Relaxed structures from a DFT study of an O vacancy holding one H in amorphous InGaZnO4

They can include metastable forms and reference structures, such as a clean host or a free molecule. Learned potentials proposed many of the starting structures, and made any amorphous part.

A periodic cell (Ga24HIn24O95Zn24, charge -1), relaxed in r2SCAN:
168
Lattice="12.9318 0 0 0 12.9318 0 0 0 12.9318" pbc="T T T"
O 11.102 1.646 0.036
In 7.798 3.5 0.14
Zn 2.691 9.837 0.2
O 4.331 8.78 0.293
Zn 11.041 6.098 0.42
In 6.38 7.19 0.439
O 1.74 11.802 0.43
O 7.922 1.381 0.505
O 0.018 6.44 0.484
O 2.521 1.575 0.59
O 7.779 5.58 0.669
O 4.987 0.917 0.835
Ga 3.162 5.579 0.767
Ga 1.357 2.961 0.855
O 1.073 9.273 1.024
Ga 0.157 10.9 1.028
In 5.576 10.233 1.122
O 4.855 5.887 1.335
In 11.012 3.239 1.498
Ga 8.657 11.583 1.527
Ga 0.622 7.652 1.683
Zn 10.443 8.641 1.744
Zn 2.716 12.861 1.745
O 2.172 4.328 1.76
O 12.921 2.499 1.941
O 6.779 8.68 1.888
O 6.824 11.812 1.9
O 8.943 3.348 1.98
O 10.85 5.316 2.236
O 4.028 11.302 2.296
O 2.028 6.699 2.428
O 9.538 10.2 2.367
O 9.632 12.875 2.436
In 8.737 5.452 2.518
In 8.394 1.498 2.773
O 12.189 8.171 2.845
O 12.579 11.153 2.753
In 5.28 0.131 2.93
O 9.379 7.451 3.042
Zn 5.304 5.388 3.069
O 6.424 1.831 3.2
O 3.068 0.758 3.416
Ga 1.476 4.995 3.389
Zn 10.821 11.669 3.442
In 8.01 8.976 3.534
Ga 12.908 2.299 3.802
O 11.125 2.736 3.789
O 7.111 5.052 3.754
O 2.349 9.103 3.808
Zn 0.365 9.683 3.806
In 11.169 6.585 3.937
Ga 2.945 7.402 3.902
Ga 3.63 10.475 3.933
Zn 3.254 2.576 4.049
O 4.71 7.006 4.025
O 1.47 3.297 4.172
O 4.528 3.942 4.197
O 12.875 5.482 4.374
O 5.242 9.744 4.366
O 0.231 0.707 4.63
In 6.44 3.184 4.78
O 9.486 5.162 4.881
O 2.402 5.861 4.897
O 8.169 10.406 4.944
O 8.546 2.236 4.963
O 5.374 12.497 4.962
Ga 1.954 0.217 5.065
Ga 10.033 3.343 5.102
O 2.615 11.447 5.088
O 7.252 7.623 5.203
O 10.631 11.968 5.311
Ga 5.438 8.207 5.371
Ga 7.691 5.803 5.505
Zn 6.432 10.999 5.606
Zn 4.28 5.505 5.729
O 0.154 9.66 5.686
O 3.024 1.509 5.916
O 11.187 7.222 5.923
Ga 0.894 5.499 6.029
O 6.245 4.851 6.21
Zn 12.071 12.807 6.206
Ga 9.349 11.086 6.347
Zn 8.071 1.194 6.597
O 6.285 2.082 6.585
O 4.306 7.36 6.557
Zn 1.604 10.624 6.562
In 4.801 0.588 6.659
Ga 12.533 8.253 6.65
O 10.611 3.57 6.811
O 7.765 12.172 6.786
O 0.701 3.885 6.856
O 0.983 12.493 6.877
O 5.99 9.422 6.952
In 10.41 5.662 7.084
O 9.553 9.368 7.125
O 8.458 6.259 7.224
O 0.754 6.871 7.199
O 3.647 4.511 7.271
In 7.82 8.368 7.267
In 2.431 2.838 7.428
O 11.729 1.025 8.007
In 5.605 3.717 7.975
O 2.503 9.883 8.044
O 10.266 11.612 8.026
In 4.209 8.696 8.118
In 12.169 3.202 8.241
O 4.229 1.989 8.36
O 12.297 8.755 8.412
O 5.152 12.405 8.381
O 8.562 1.072 8.585
O 11.625 5.328 8.702
Zn 10.648 9.815 8.716
In 7.171 12.275 8.831
In 0.664 0.104 8.871
Ga 10.242 0.29 8.861
O 7.418 3.932 8.939
Zn 3.187 5.543 8.919
O 1.179 2.137 8.959
Zn 12.649 6.868 9.079
Zn 7.835 5.782 9.198
O 7.308 7.676 9.166
O 3.038 7.371 9.393
In 1.193 9.483 9.607
Ga 4.499 0.764 9.745
O 4.795 4.665 9.682
O 0.065 11.239 9.71
Zn 7.659 2.314 9.917
O 7.686 10.629 9.893
O 5.062 9.29 10.009
O 11.323 3.005 10.175
O 3.085 12.435 10.159
Ga 6.864 9.023 10.344
O 6.357 0.768 10.458
In 2.227 3.603 10.495
O 9.311 5.858 10.52
O 10.154 9.312 10.552
Zn 4.143 10.893 10.743
O 10.209 12.753 10.673
H 0.302 5.408 10.751
O 0.154 7.987 10.807
Ga 10.104 4.248 10.922
O 0.174 0.632 11.093
O 3.607 1.833 11.119
Zn 9.189 10.881 11.131
O 2.596 9.693 11.187
Zn 11.944 11.949 11.197
O 8.821 2.921 11.337
In 3.863 7.89 11.269
Ga 5.093 4.745 11.445
Zn 9.179 7.611 11.393
Ga 12.183 2.206 11.605
O 5.44 6.517 11.627
In 2.113 0.338 11.803
Ga 0.779 6.484 11.754
Zn 11.665 8.975 11.759
O 7.507 8.461 11.967
O 0.759 3.19 12.07
O 5.347 11.315 12.232
Zn 9.485 0.886 12.272
O 5.916 3.299 12.252
O 3.526 4.127 12.439
O 2.49 6.685 12.382
In 6.539 0.038 12.572
O 10.848 4.39 12.6
O 8.548 11.853 12.643
O 11.843 10.724 12.653
Ga 4.301 2.351 12.812
O 10.486 7.871 12.929

A periodic cell (Ga24HIn24O95Zn24, charge -1), relaxed in HSE06:
168
Lattice="12.9318 0 0 0 12.9318 0 0 0 12.9318" pbc="T T T"
O 11.095 1.661 0.024
In 7.782 3.495 0.145
Zn 2.688 9.819 0.189
O 4.344 8.791 0.281
Zn 11.063 6.102 0.425
In 6.377 7.184 0.443
O 1.759 11.816 0.424
O 7.898 1.384 0.512
O 0.026 6.483 0.459
O 2.502 1.593 0.567
O 7.759 5.564 0.688
O 4.951 0.906 0.842
Ga 1.347 2.979 0.841
Ga 3.17 5.578 0.758
Ga 0.184 10.918 1.033
O 1.091 9.289 1.063
In 5.576 10.226 1.141
O 4.843 5.906 1.354
In 11.005 3.246 1.487
Ga 8.639 11.587 1.536
O 2.147 4.353 1.743
Ga 0.623 7.662 1.687
Zn 10.429 8.637 1.748
Zn 2.794 12.887 1.705
O 12.91 2.52 1.924
O 6.775 8.674 1.893
O 6.816 11.807 1.916
O 8.944 3.343 1.969
O 10.839 5.319 2.237
O 4.047 11.297 2.318
O 9.516 10.197 2.36
O 9.608 12.881 2.44
In 8.735 5.447 2.517
O 2.007 6.705 2.45
O 12.569 11.15 2.745
In 8.394 1.509 2.774
O 12.18 8.163 2.841
In 5.296 0.11 2.964
O 9.371 7.443 3.047
Zn 5.306 5.392 3.081
O 6.435 1.803 3.224
O 3.092 0.761 3.414
Ga 1.468 5.003 3.386
Zn 10.806 11.664 3.426
In 8.006 8.962 3.535
Ga 12.903 2.298 3.779
O 11.124 2.737 3.781
O 7.12 5.04 3.751
O 2.352 9.097 3.826
Zn 0.362 9.684 3.803
In 11.167 6.585 3.933
Ga 2.938 7.396 3.916
Ga 3.622 10.47 3.946
O 4.697 6.996 4.048
Zn 3.245 2.582 4.06
O 1.46 3.3 4.146
O 4.539 3.931 4.193
O 12.869 5.485 4.374
O 5.223 9.733 4.392
O 0.242 0.715 4.612
In 6.441 3.183 4.775
O 9.485 5.161 4.872
O 2.394 5.852 4.9
O 8.159 10.382 4.943
Ga 1.963 0.224 5.041
O 8.551 2.24 4.962
O 5.369 12.488 4.987
Ga 10.035 3.346 5.092
O 2.604 11.453 5.084
O 7.244 7.611 5.207
O 10.617 11.951 5.3
Ga 5.433 8.199 5.386
Ga 7.695 5.795 5.5
Zn 6.427 10.98 5.619
Zn 4.279 5.502 5.737
O 0.153 9.654 5.683
O 3.012 1.504 5.93
O 11.189 7.223 5.911
Ga 0.888 5.494 6.026
O 6.257 4.837 6.203
Zn 12.066 12.795 6.17
Ga 9.343 11.072 6.342
Zn 8.052 1.18 6.587
O 6.275 2.078 6.568
O 4.303 7.357 6.569
Ga 12.532 8.254 6.646
Zn 1.596 10.632 6.564
In 4.793 0.599 6.661
O 10.635 3.59 6.787
O 7.772 12.157 6.79
O 0.717 3.89 6.869
O 0.955 12.492 6.875
O 5.988 9.396 6.967
In 10.417 5.669 7.066
O 9.526 9.366 7.132
O 8.47 6.253 7.212
O 0.746 6.872 7.183
O 3.667 4.488 7.274
In 7.813 8.349 7.263
In 2.436 2.837 7.444
O 11.691 1.044 8.005
In 5.615 3.708 7.968
O 2.49 9.855 8.04
O 10.282 11.602 8.014
In 4.195 8.682 8.126
In 12.161 3.223 8.235
O 4.236 1.988 8.364
O 12.301 8.761 8.405
O 5.163 12.426 8.368
O 8.546 1.043 8.589
O 11.629 5.341 8.673
Zn 10.636 9.798 8.712
In 0.59 0.132 8.838
In 7.159 12.265 8.825
Ga 10.225 0.27 8.855
O 1.158 2.13 8.937
O 7.428 3.909 8.914
Zn 3.225 5.522 8.931
Zn 12.67 6.873 9.064
Zn 7.855 5.764 9.188
O 7.338 7.673 9.165
O 3.072 7.35 9.402
In 1.195 9.515 9.614
O 4.855 4.68 9.675
O 0.097 11.273 9.718
Ga 4.511 0.767 9.754
Zn 7.671 2.307 9.916
O 7.667 10.637 9.901
O 5.072 9.27 10.004
O 11.324 3.029 10.173
O 3.16 12.423 10.222
Ga 6.872 9.011 10.336
O 6.351 0.762 10.475
In 2.214 3.599 10.498
O 9.314 5.849 10.524
O 10.147 9.326 10.559
H 0.335 5.455 10.713
O 10.213 12.745 10.668
O 0.163 8.024 10.8
Zn 4.182 10.868 10.785
Ga 10.097 4.246 10.94
O 0.18 0.656 11.093
O 3.591 1.848 11.112
Zn 9.173 10.897 11.127
O 2.609 9.677 11.179
Zn 11.956 11.967 11.203
In 3.879 7.882 11.268
O 8.808 2.934 11.351
Ga 5.086 4.735 11.443
Zn 9.181 7.612 11.391
Ga 12.179 2.223 11.598
Ga 0.799 6.528 11.739
O 5.427 6.502 11.653
In 2.11 0.338 11.787
Zn 11.655 8.987 11.764
O 7.496 8.437 11.96
O 0.746 3.216 12.062
Zn 9.483 0.868 12.298
O 5.901 3.299 12.274
O 5.389 11.3 12.265
O 3.527 4.13 12.442
O 2.502 6.697 12.387
In 6.523 0.045 12.589
O 10.857 4.395 12.604
O 11.884 10.735 12.65
O 8.552 11.871 12.656
Ga 4.285 2.347 12.804
O 10.483 7.87 12.93

A periodic cell (Ga24HIn24O95Zn24, charge +1), relaxed in r2SCAN:
168
Lattice="12.9318 0 0 0 12.9318 0 0 0 12.9318" pbc="T T T"
O 11.129 1.553 0.088
O 10.533 7.913 0.109
O 4.395 8.766 0.207
Zn 2.64 9.649 0.181
Zn 11.088 6.115 0.336
O 0.116 6.16 0.379
In 6.299 7.235 0.366
O 1.798 11.597 0.465
O 2.27 1.338 0.647
O 7.8 5.682 0.585
O 5.162 1.211 0.841
Ga 1.543 2.979 0.829
Ga 3.201 5.477 0.768
O 0.932 9.096 0.854
In 5.538 10.286 1.057
Ga 0.178 10.803 1.064
In 11.023 3.284 1.337
O 4.895 5.86 1.293
Ga 0.577 7.474 1.569
Ga 8.602 11.55 1.577
O 8.909 3.242 1.736
O 6.781 11.898 1.772
Zn 2.624 12.742 1.827
Zn 10.453 8.633 1.877
O 6.734 8.718 1.878
O 0.037 2.86 1.956
O 2.461 4.159 1.97
O 10.769 5.291 2.136
O 2.019 6.595 2.328
O 4.077 11.326 2.309
In 8.694 5.426 2.431
O 9.491 10.194 2.445
O 9.636 12.882 2.372
O 12.21 8.013 2.833
O 12.573 10.991 2.788
In 5.321 0.227 2.882
Zn 5.383 5.337 3.008
In 8.737 1.602 3.097
O 9.348 7.412 3.12
O 6.69 1.742 3.284
Ga 1.447 4.879 3.327
O 3.122 0.769 3.394
Zn 10.844 11.64 3.433
In 7.939 8.944 3.555
Ga 12.869 2.286 3.74
O 2.368 9.034 3.706
O 11.003 2.598 3.759
O 7.172 5.016 3.775
Ga 2.924 7.318 3.799
Zn 0.369 9.52 3.847
Zn 3.214 2.614 3.944
Ga 3.625 10.441 3.897
In 11.124 6.498 3.959
O 4.613 3.861 4.135
O 4.686 6.894 4.111
O 1.421 3.238 4.288
O 12.795 5.306 4.25
O 5.202 9.68 4.404
O 0.229 0.675 4.544
In 6.484 3.135 4.821
O 2.36 5.782 4.786
O 5.369 12.515 4.929
Ga 1.976 0.239 5.013
O 9.537 5.142 4.963
O 8.147 10.341 5.022
O 2.515 11.416 4.962
O 8.617 2.298 5.141
Ga 10.14 3.361 5.184
O 7.215 7.582 5.269
O 10.642 12.021 5.294
Ga 5.385 8.158 5.434
Zn 4.287 5.378 5.523
Ga 7.714 5.778 5.556
Zn 6.416 11.027 5.576
O 0.17 9.479 5.747
O 3.024 1.524 5.898
Ga 0.815 5.357 5.878
O 11.435 6.922 6.02
O 6.234 4.836 6.225
Zn 12.11 12.831 6.219
Ga 9.383 11.121 6.354
Zn 1.554 10.632 6.484
In 4.815 0.629 6.618
Zn 8.103 1.258 6.75
O 6.308 2.142 6.702
O 4.232 7.406 6.701
Ga 12.703 8.041 6.762
O 7.797 12.232 6.798
O 10.676 3.505 6.905
O 0.617 3.852 6.886
O 6.007 9.467 6.934
O 1.049 12.54 6.856
O 3.514 4.604 7.144
O 1.074 6.733 7.051
O 9.662 9.393 7.111
In 10.433 5.564 7.205
In 7.892 8.447 7.213
O 8.499 6.241 7.296
In 2.38 2.839 7.402
Zn 2.863 6.346 7.859
In 5.361 3.828 7.984
O 2.437 9.966 8.007
O 10.294 11.664 8.017
O 11.927 0.937 8.072
In 4.254 9.009 8.087
O 4.173 2.018 8.312
In 12.234 3.076 8.347
O 5.091 12.382 8.319
O 12.222 8.46 8.486
O 8.665 1.129 8.707
Zn 10.81 9.901 8.689
In 7.137 12.319 8.807
Ga 10.359 0.315 8.91
In 0.906 12.838 8.915
O 11.44 5.111 9.032
O 7.391 7.892 9.143
O 1.292 2.474 9.182
Zn 7.952 6.046 9.323
O 2.887 7.585 9.314
O 6.621 4.658 9.383
In 1.206 9.163 9.548
O 0.054 10.99 9.547
Ga 4.455 0.76 9.672
Zn 11.529 7.038 9.692
O 3.963 4.465 9.787
O 5.053 9.388 10.013
O 7.699 10.762 9.972
O 2.886 12.439 9.964
O 11.203 2.707 10.164
O 6.315 0.766 10.31
Zn 7.9 2.097 10.285
Ga 6.862 9.157 10.347
O 9.716 6.371 10.401
In 2.072 4.052 10.556
Ga 10.353 4.445 10.62
O 10.329 9.395 10.587
Zn 3.993 10.914 10.724
O 10.389 12.695 10.7
Ga 5.418 4.864 10.81
O 8.646 3.783 10.861
O 0.037 7.752 10.918
O 0.29 0.458 11.016
Zn 9.275 10.934 11.103
Zn 12.076 11.7 11.078
O 3.737 1.573 11.212
In 3.866 7.86 11.173
O 2.536 9.641 11.16
O 5.501 6.577 11.424
Ga 12.1 1.848 11.505
Zn 9.191 7.89 11.538
Ga 0.965 6.26 11.616
In 2.217 0.2 11.859
Zn 11.789 8.985 11.934
O 7.458 8.592 11.994
O 5.821 3.603 12.121
O 0.425 3.164 12.162
H 12.678 3.901 12.245
O 5.135 11.477 12.222
O 7.984 1.579 12.326
O 11.063 4.44 12.356
O 2.601 6.691 12.428
In 6.483 0.102 12.469
Zn 9.636 0.557 12.455
O 3.048 3.83 12.578
Ga 4.408 2.488 12.668
O 11.828 10.773 12.716
O 8.567 11.83 12.686
In 7.814 3.666 12.806

A periodic cell (Ga24HIn24O95Zn24, charge +1), relaxed in HSE06:
168
Lattice="12.9318 0 0 0 12.9318 0 0 0 12.9318" pbc="T T T"
O 11.124 1.57 0.034
O 10.51 7.913 0.109
O 4.426 8.78 0.189
Zn 2.655 9.636 0.184
Zn 11.091 6.121 0.357
O 0.104 6.232 0.403
In 6.293 7.234 0.361
O 1.804 11.642 0.45
O 2.315 1.379 0.615
O 7.778 5.662 0.597
Ga 3.238 5.448 0.7
Ga 1.508 2.979 0.814
O 5.176 1.202 0.854
O 0.987 9.138 0.949
In 5.548 10.288 1.063
Ga 0.207 10.829 1.078
In 11.018 3.278 1.306
O 4.891 5.867 1.298
Ga 0.575 7.512 1.61
Ga 8.595 11.561 1.58
O 8.918 3.231 1.716
O 6.779 11.883 1.792
Zn 2.671 12.778 1.802
O 0.002 2.775 1.923
O 2.365 4.236 1.879
Zn 10.431 8.63 1.88
O 6.737 8.716 1.874
O 10.754 5.275 2.14
O 4.086 11.326 2.314
In 8.689 5.417 2.424
O 1.975 6.641 2.412
O 9.474 10.198 2.441
O 9.62 12.893 2.376
O 12.176 8.028 2.844
O 12.581 11.015 2.795
In 5.346 0.222 2.893
Zn 5.38 5.353 3.016
In 8.743 1.617 3.095
O 9.332 7.398 3.122
O 6.704 1.741 3.292
Ga 1.442 4.931 3.307
O 3.141 0.77 3.407
Zn 10.837 11.647 3.423
In 7.935 8.939 3.549
Ga 12.865 2.283 3.726
O 11.008 2.599 3.771
O 7.177 5.012 3.771
O 2.377 9.051 3.769
Zn 0.357 9.527 3.849
Ga 2.912 7.332 3.855
Ga 3.636 10.451 3.904
Zn 3.204 2.607 3.992
In 11.111 6.495 3.961
O 4.619 3.849 4.124
O 4.675 6.891 4.136
O 1.417 3.264 4.208
O 12.791 5.324 4.253
O 5.206 9.68 4.412
O 0.247 0.697 4.57
In 6.488 3.136 4.812
O 2.365 5.763 4.805
O 5.396 12.531 4.935
Ga 1.983 0.238 5.021
O 9.531 5.133 4.964
O 8.149 10.315 5.023
O 2.561 11.434 4.996
O 8.622 2.297 5.136
Ga 10.142 3.36 5.188
O 7.206 7.576 5.279
O 10.643 12.008 5.289
Ga 5.381 8.163 5.444
Zn 4.287 5.351 5.514
Ga 7.715 5.775 5.553
Zn 6.424 11.018 5.573
O 0.188 9.436 5.749
O 3.007 1.526 5.931
Ga 0.824 5.298 5.866
O 11.389 6.937 6.016
O 6.239 4.825 6.218
Zn 12.106 12.826 6.227
Ga 9.391 11.111 6.353
Zn 1.57 10.595 6.466
In 4.814 0.642 6.607
Zn 8.095 1.251 6.741
O 6.301 2.144 6.684
O 4.195 7.445 6.698
O 0.624 3.77 6.825
Ga 12.694 8.005 6.757
O 7.815 12.219 6.807
O 10.691 3.513 6.9
O 5.998 9.455 6.942
O 1.035 12.492 6.867
O 1.034 6.67 7.052
O 9.629 9.403 7.14
O 3.525 4.602 7.151
In 10.428 5.558 7.195
In 7.88 8.44 7.208
O 8.502 6.231 7.289
In 2.396 2.849 7.457
Zn 2.849 6.368 7.831
In 5.364 3.835 7.981
O 2.423 9.96 8.027
O 10.356 11.665 7.988
O 11.966 0.937 8.102
In 4.242 9.02 8.09
O 4.191 2.025 8.32
In 12.251 3.084 8.34
O 5.099 12.398 8.297
O 12.231 8.443 8.479
O 8.685 1.114 8.693
Zn 10.813 9.889 8.694
In 7.138 12.311 8.795
Ga 10.378 0.304 8.896
In 0.901 12.695 8.909
O 11.439 5.118 9.011
O 7.374 7.882 9.126
O 1.298 2.659 9.228
Zn 7.945 6.04 9.305
O 2.878 7.582 9.32
O 6.617 4.639 9.386
In 1.21 9.133 9.563
O 0.037 10.931 9.61
Ga 4.474 0.746 9.657
Zn 11.547 7.021 9.687
O 3.957 4.473 9.787
O 5.044 9.378 10.004
O 7.681 10.752 9.954
O 2.868 12.431 9.952
O 11.211 2.73 10.146
O 6.339 0.742 10.289
Zn 7.922 2.084 10.275
Ga 6.853 9.144 10.331
O 9.717 6.358 10.39
In 2.055 4.173 10.556
Ga 10.357 4.45 10.617
O 10.306 9.404 10.591
Zn 3.994 10.904 10.749
O 10.379 12.684 10.685
Ga 5.41 4.845 10.811
O 8.662 3.77 10.876
O 0.028 7.772 10.93
O 0.3 0.471 10.977
Zn 9.242 10.94 11.098
Zn 12.063 11.727 11.113
O 3.807 1.48 11.237
In 3.869 7.855 11.169
O 2.542 9.625 11.168
O 5.471 6.553 11.442
Ga 12.118 1.871 11.47
Zn 9.189 7.88 11.526
Ga 0.959 6.306 11.66
In 2.209 0.221 11.839
Zn 11.752 8.996 11.932
O 7.444 8.561 11.968
O 5.82 3.588 12.123
O 0.419 3.19 12.155
H 12.658 3.912 12.239
O 5.163 11.468 12.226
O 7.968 1.575 12.319
O 11.09 4.458 12.347
Zn 9.627 0.564 12.433
In 6.469 0.112 12.455
O 3.084 3.828 12.536
O 2.602 6.731 12.463
Ga 4.405 2.465 12.67
O 11.863 10.767 12.732
O 8.56 11.838 12.694
In 7.804 3.659 12.797

A periodic cell (Ga24HIn24O95Zn24, charge +1), relaxed in r2SCAN:
168
Lattice="12.9318 0 0 0 12.9318 0 0 0 12.9318" pbc="T T T"
O 10.499 7.812 0.022
O 11.097 1.63 0.074
O 4.622 8.623 0.091
In 7.744 3.458 0.152
Zn 2.727 8.897 0.193
In 6.365 7.166 0.335
Zn 11.126 6.056 0.405
O 0.126 6.285 0.421
O 7.939 1.353 0.485
O 1.609 11.949 0.473
O 2.575 1.602 0.678
Ga 3.286 5.528 0.702
O 7.721 5.531 0.672
O 5.026 0.908 0.812
Ga 1.37 2.95 0.914
Ga 0.242 10.844 1.042
O 1.115 9.181 1.06
In 5.573 10.173 1.19
O 4.886 5.987 1.389
In 10.995 3.237 1.525
Ga 8.675 11.541 1.555
O 2.234 4.348 1.728
Ga 0.563 7.545 1.664
Zn 10.428 8.596 1.766
Zn 2.677 12.798 1.783
O 6.77 8.608 1.933
O 6.847 11.778 1.921
O 12.911 2.564 1.996
O 8.922 3.332 1.996
O 10.819 5.314 2.232
O 4.056 11.272 2.346
O 9.55 10.159 2.382
In 8.717 5.456 2.495
O 2.036 6.733 2.452
O 9.658 12.844 2.452
In 8.434 1.47 2.804
O 12.177 8.102 2.847
O 12.608 11.059 2.768
In 5.305 0.131 2.883
Zn 5.426 5.473 3.067
O 9.36 7.424 3.106
O 6.468 1.817 3.206
Ga 1.502 4.999 3.31
O 3.096 0.714 3.423
Zn 10.87 11.641 3.458
In 8.003 8.972 3.557
O 7.152 5.065 3.837
Zn 0.376 9.615 3.842
Ga 12.918 2.335 3.851
O 11.124 2.733 3.872
Ga 2.938 7.406 3.938
O 2.39 9.12 3.884
Zn 3.273 2.558 3.957
In 11.142 6.551 3.971
Ga 3.664 10.496 4.01
O 4.61 3.882 4.059
O 1.519 3.312 4.152
O 12.854 5.404 4.254
O 4.685 6.928 4.31
O 5.279 9.733 4.41
O 0.283 0.726 4.651
In 6.478 3.138 4.812
O 2.391 5.82 4.856
O 8.298 10.425 4.935
O 5.435 12.546 4.934
O 8.535 2.264 5.018
O 9.506 5.185 4.996
Ga 2.014 0.246 5.054
Ga 10.037 3.352 5.178
O 2.719 11.488 5.237
O 7.24 7.63 5.333
O 10.716 11.994 5.334
Zn 4.277 5.241 5.473
Ga 5.444 8.265 5.51
Zn 6.59 11.118 5.491
Ga 7.663 5.798 5.587
O 0.189 9.629 5.743
O 3.058 1.584 5.877
Ga 0.806 5.404 5.9
O 11.399 7.071 5.995
Zn 12.118 12.885 6.229
O 6.183 4.833 6.275
Ga 9.438 11.116 6.368
In 4.787 0.574 6.639
Zn 1.536 10.704 6.627
Zn 8.08 1.265 6.666
O 6.246 2.131 6.694
Ga 12.691 8.175 6.71
O 0.597 3.823 6.78
O 7.844 12.25 6.786
O 10.518 3.54 6.932
O 4.243 7.964 6.873
O 6.271 9.674 6.924
O 1.056 6.837 7.013
O 1.022 12.606 6.969
O 3.504 4.661 7.15
In 10.376 5.648 7.135
O 9.707 9.374 7.117
O 8.412 6.197 7.337
In 7.951 8.41 7.301
In 2.372 2.874 7.379
Zn 2.966 6.711 7.51
In 5.303 3.78 8.01
In 4.496 9.85 7.997
O 11.749 1.061 8.083
O 2.452 9.959 8.127
O 10.258 11.662 8.076
O 5.057 12.105 8.229
O 4.14 1.854 8.331
In 12.151 3.227 8.292
O 12.395 8.661 8.469
O 8.515 1.163 8.669
O 11.707 5.359 8.676
Zn 10.774 9.877 8.727
In 7.126 12.286 8.786
In 0.645 0.173 8.948
Ga 10.213 0.347 8.916
O 1.231 2.396 9.08
O 7.371 7.787 9.184
Zn 7.741 5.875 9.314
Zn 12.334 6.913 9.395
O 2.744 7.149 9.415
O 6.702 4.182 9.529
O 4.004 4.35 9.725
H 2.358 6.316 9.744
In 1.187 9.451 9.706
O 0.049 11.209 9.703
Ga 4.369 0.731 9.809
O 7.705 10.707 9.92
Zn 7.48 2.343 9.991
O 5.075 9.345 9.984
O 11.283 3.019 10.199
O 3.082 12.355 10.288
O 6.228 0.7 10.358
Ga 6.895 9.113 10.368
O 9.357 5.879 10.45
O 10.234 9.305 10.55
In 2.2 3.748 10.669
O 10.237 12.749 10.709
O 0.161 7.815 10.924
O 0.143 0.64 11.037
Ga 10.056 4.246 10.952
In 4.055 7.731 10.999
O 3.508 1.827 11.138
Ga 5.249 4.541 11.053
Zn 4.045 10.815 11.076
Zn 9.254 10.889 11.113
O 2.643 9.461 11.222
Zn 11.967 11.903 11.228
O 8.723 2.997 11.289
O 5.546 6.318 11.401
Zn 9.219 7.63 11.379
Ga 12.134 2.204 11.622
Ga 0.995 6.218 11.691
Zn 11.703 8.921 11.837
In 2.049 0.395 11.882
O 7.529 8.433 11.947
O 0.742 3.095 12.13
O 5.912 3.171 12.13
O 5.427 11.245 12.303
Zn 9.524 0.768 12.366
O 3.568 4.114 12.43
O 2.634 6.838 12.466
O 10.842 4.355 12.601
In 6.562 12.925 12.591
O 11.907 10.665 12.672
O 8.588 11.812 12.665
Ga 4.29 2.342 12.81
